Relaxed crystal structures

NiIn2O5 (P42/mbc), relaxed in r2SCAN+U:
{"group": "P4_2/mbc", "cell": {"a": 7.995, "c": 5.755}, "sites": [["Ni", "4d", 0, 0.5, 0.25], ["In", "8h", 0.1327, 0.1548, 0], ["O", "4b", 0, 0, 0.25], ["O", "8g", 0.3378, 0.8378, 0.25], ["O", "8h", 0.1001, 0.6171, 0]]}

YNiInO5 (Pbam), no spin, relaxed in r2SCAN+U:
{"group": "Pbam", "cell": {"a": 7.36, "b": 8.625, "c": 5.877}, "sites": [["Y", "4g", 0.1325, 0.1679, 0], ["Ni", "4f", 0, 0.5, 0.2454], ["In", "4h", 0.3945, 0.3417, 0.5], ["O", "4e", 0, 0, 0.2526], ["O", "4g", 0.1516, 0.4394, 0], ["O", "4h", 0.1303, 0.4239, 0.5], ["O", "8i", 0.3868, 0.1927, 0.2263]]}

NiIn2O5 (C2/c), relaxed in r2SCAN+U:
{"group": "C2/c", "cell": {"a": 10.656, "b": 5.058, "c": 6.942, "beta": 109.81}, "sites": [["Ni", "4a", 0, 0, 0], ["In", "8f", 0.1615, 0.5376, 0.3179], ["O", "4e", 0, 0.8546, 0.25], ["O", "8f", 0.1208, 0.7325, 1.0175], ["O", "8f", 0.1509, 0.2209, 0.1064]]}

NiIn2O5 (R-3), relaxed in r2SCAN+U:
{"group": "R-3", "cell": {"a": 5.494, "c": 42.334}, "sites": [["Ni", "9e", 0.5, 0, 0], ["Ni", "3b", 0, 0, 0.5], ["In", "6c", 0, 0, 0.0573], ["In", "6c", 0, 0, 0.4016], ["In", "6c", 0, 0, 0.1515], ["In", "6c", 0, 0, 0.2252], ["O", "6c", 0, 0, 0.3108], ["O", "18f", 0.1827, 0.359, 0.0248], ["O", "18f", 0.3221, 0.0133, 0.0848], ["O", "18f", 0.0025, 0.6162, 0.1438]]}

NiIn2O5 (P-1), relaxed in r2SCAN+U:
{"group": "P-1", "cell": {"a": 5.532, "b": 5.539, "c": 28.893, "alpha": 85.74, "beta": 85.41, "gamma": 60.17}, "sites": [["Ni", "2i", 0.0222, 0.0138, 0.4198], ["Ni", "2i", 0.0238, 0.5136, 0.4204], ["Ni", "2i", 0.4775, 0.4865, 0.58], ["Ni", "2i", 0.4768, 0.9847, 0.5816], ["In", "2i", 0.0212, 0.5173, 0.9286], ["In", "2i", 0.0531, 0.543, 0.82], ["In", "2i", 0.0892, 0.5789, 0.683], ["In", "2i", 0.2614, 0.7745, 0.2454], ["In", "2i", 0.3045, 0.8108, 0.0964], ["In", "2i", 0.3367, 0.8361, 0.988], ["In", "2i", 0.3801, 0.8699, 0.8452], ["In", "2i", 0.4086, 0.894, 0.739], ["O", "2i", 0.0242, 0.8238, 0.0419], ["O", "2i", 0.0384, 0.825, 0.8747], ["O", "2i", 0.0623, 0.9254, 0.7085], ["O", "2i", 0.0903, 0.1801, 0.7913], ["O", "2i", 0.1484, 0.1643, 0.5472], ["O", "2i", 0.154, 0.6618, 0.5469], ["O", "2i", 0.183, 0.1993, 0.3848], ["O", "2i", 0.1991, 0.6883, 0.3868], ["O", "2i", 0.2511, 0.4507, 0.2916], ["O", "2i", 0.2588, 0.4691, 0.1253], ["O", "2i", 0.2843, 0.3336, 0.6157], ["O", "2i", 0.3003, 0.8071, 0.6136], ["O", "2i", 0.308, 0.1106, 0.2087], ["O", "2i", 0.3212, 0.1195, 0.0419], ["O", "2i", 0.3321, 0.2336, 0.8746], ["O", "2i", 0.3413, 0.3498, 0.4535], ["O", "2i", 0.3484, 0.842, 0.4516], ["O", "2i", 0.3833, 0.4729, 0.9581], ["O", "2i", 0.4023, 0.5794, 0.7915], ["O", "2i", 0.4335, 0.2401, 0.7101]]}

NiIn2O5 (C2/m), relaxed in r2SCAN+U:
{"group": "C2/m", "cell": {"a": 10.666, "b": 5.62, "c": 7.608, "beta": 127.34}, "sites": [["Ni", "4h", 0, 0.2513, 0.5], ["In", "4i", 0.1415, 0, 0.9708], ["In", "4i", 0.6696, 0, 0.2526], ["O", "4g", 0, 0.2502, 0], ["O", "8j", 0.3139, 0.2599, 0.214], ["O", "4i", 0.079, 0, 0.4272], ["O", "4i", 0.5814, 0, 0.4353]]}

NiIn2O5 (Cmcm), relaxed in r2SCAN+U:
{"group": "Cmcm", "cell": {"a": 5.637, "b": 10.481, "c": 12.326}, "sites": [["Ni", "8e", 0.2522, 0, 0], ["In", "4c", 0, 0.8756, 0.25], ["In", "4c", 0, 0.5618, 0.25], ["In", "8f", 0, 0.2736, 0.122], ["O", "8g", 0.2518, 0.7155, 0.25], ["O", "16h", 0.2664, 0.9442, 0.1427], ["O", "8f", 0, 0.6139, 0.0318], ["O", "8f", 0, 0.1122, 0.0247]]}

NiIn2O5 (C2/m), relaxed in r2SCAN+U:
{"group": "C2/m", "cell": {"a": 10.765, "b": 5.609, "c": 6.137, "beta": 96.91}, "sites": [["Ni", "4f", 0.25, 0.25, 0.5], ["In", "4i", 0.8441, 0, 0.9586], ["In", "4i", 0.4503, 0, 0.2374], ["O", "4g", 0, 0.2504, 0], ["O", "8j", 0.7941, 0.2506, 0.2138], ["O", "4i", 0.1408, 0, 0.411], ["O", "4i", 0.6308, 0, 0.4407]]}

NiIn2O5 (P21/c), relaxed in r2SCAN+U:
{"group": "P2_1/n", "cell": {"a": 4.708, "b": 5.01, "c": 15.425, "beta": 96.33}, "sites": [["Ni", "4e", 0.2706, -0.0367, 0.0502], ["In", "4e", 0.045, 0.9478, 0.2661], ["In", "4e", 0.6344, -0.0353, 0.4059], ["O", "4e", 0.6079, 0.1371, 0.0558], ["O", "4e", 0.9413, 0.7705, 0.0111], ["O", "4e", 0.1578, 0.1402, 0.1532], ["O", "4e", 0.3941, 0.6431, 0.1078], ["O", "4e", 0.6047, 0.0656, 0.2752]]}

NiIn2O5 (Pnma), relaxed in r2SCAN+U:
{"group": "Pnma", "cell": {"a": 7.001, "b": 3.537, "c": 14.37}, "sites": [["Ni", "4c", 0.0959, 0.25, 0.431], ["In", "4c", 0.1083, 0.25, 0.0813], ["In", "4c", 0.3268, 0.75, 0.2467], ["O", "4c", 0.2429, 0.25, 0.3255], ["O", "4c", 0.3361, 0.25, 0.4949], ["O", "4c", 0.3837, 0.25, 0.1494], ["O", "4c", 0.0693, 0.75, 0.1721], ["O", "4c", 0.0816, 0.75, 0.4613]]}

NiIn2O5 (P-1), relaxed in r2SCAN+U:
{"group": "P-1", "cell": {"a": 5.397, "b": 5.434, "c": 14.593, "alpha": 88.61, "beta": 87.43, "gamma": 61.11}, "sites": [["Ni", "2i", 0.1277, 0.1852, 0.1695], ["Ni", "2i", 0.327, 0.8252, 0.6688], ["In", "2i", 0.0086, 0.5012, 0.3518], ["In", "2i", 0.173, 0.1646, 0.9725], ["In", "2i", 0.3324, 0.8341, 0.4713], ["In", "2i", 0.4777, 0.5035, 0.1488], ["O", "2i", 0.0356, 0.8238, 0.5785], ["O", "2i", 0.0751, 0.1261, 0.7437], ["O", "2i", 0.137, 0.8256, 0.917], ["O", "2i", 0.1498, 0.4606, 0.0853], ["O", "2i", 0.1796, 0.8753, 0.2437], ["O", "2i", 0.2317, 0.5828, 0.7453], ["O", "2i", 0.3273, 0.1194, 0.5864], ["O", "2i", 0.3463, 0.2692, 0.2486], ["O", "2i", 0.3842, 0.4544, 0.4154], ["O", "2i", 0.4472, 0.8694, 0.0821]]}
